Relaxed point defects in Hg3BeSe4 (I-42m)

Each is one defect in a periodic cell, named by the atoms that it adds and removes. Nearby atoms may have rearranged, and its site needn't be the most stable one. Unless it was free, the lattice is the bulk crystal's, which may come from another functional.

One interstitial Cd atom (Be8CdHg24Se32), relaxed in r2SCAN+rVV10 with the lattice free:
65
Lattice="-12.0944 0.0129 -0.0138 0.0128 -11.9005 0.0068 18.1356 17.8249 11.4564" pbc="T T T"
Be -2.939 -8.928 0.073
Hg -5.921 -5.952 0.106
Hg 0.027 0.039 0.078
Se -7.746 -4.262 1.145
Se 1.788 -1.709 1.148
Se -7.677 1.68 1.142
Se 1.757 -7.603 1.164
Se -1.609 -4.291 1.239
Se -4.279 -1.598 1.174
Se -4.213 -7.593 1.333
Se -1.672 1.66 1.346
Hg -6.224 -2.647 2.57
Cd 0.204 -3.085 2.713
Hg 3.021 0.04 2.714
Hg -5.943 2.913 2.739
Hg 3.132 -5.995 2.785
Hg -0.01 3.14 2.769
Hg -2.916 -5.779 3.001
Hg -2.983 -0.141 2.966
Se -5.19 -4.857 3.945
Se -0.904 -1.19 4.182
Se 1.391 1.402 4.281
Se 4.698 4.489 4.338
Se 1.419 -4.716 4.406
Se 4.68 -1.219 4.422
Se -4.685 1.265 4.432
Se -1.271 4.712 4.5
Hg 7.792 -3.064 5.627
Be 0.191 0.091 5.588
Hg 3.086 2.854 5.618
Be 5.955 5.836 5.563
Hg 3.083 -3.022 5.661
Be 5.975 0.103 5.75
Hg -2.961 2.931 5.658
Be 0.226 5.826 5.783
Hg -1.721 8.771 5.914
Se 7.422 4.686 6.844
Se 10.87 1.258 6.904
Se 4.712 7.17 6.923
Se 1.482 10.679 6.909
Se 4.768 1.44 7.021
Se 1.481 4.442 6.97
Se 6.959 10.751 7.251
Se 11.443 6.936 7.486
Hg 9.115 6.057 8.313
Hg 9.147 11.726 8.301
Hg 12.129 2.889 8.626
Hg 6.175 3.114 8.605
Hg 3.009 5.869 8.555
Hg 3.17 11.946 8.579
Hg 5.894 8.675 8.745
Hg 12.397 9.238 8.778
Se 10.4 4.268 10.03
Se 7.854 13.539 9.975
Se 7.827 7.546 10.113
Se 10.435 10.294 10.142
Se 4.416 4.298 10.183
Se 13.935 7.625 10.197
Se 4.372 10.225 10.215
Se 13.854 13.532 10.183
Hg 12.105 5.935 11.218
Hg 6.165 11.953 11.28
Be 9.113 14.838 11.282
Be 9.129 8.908 11.361
Be 15.184 14.837 11.436
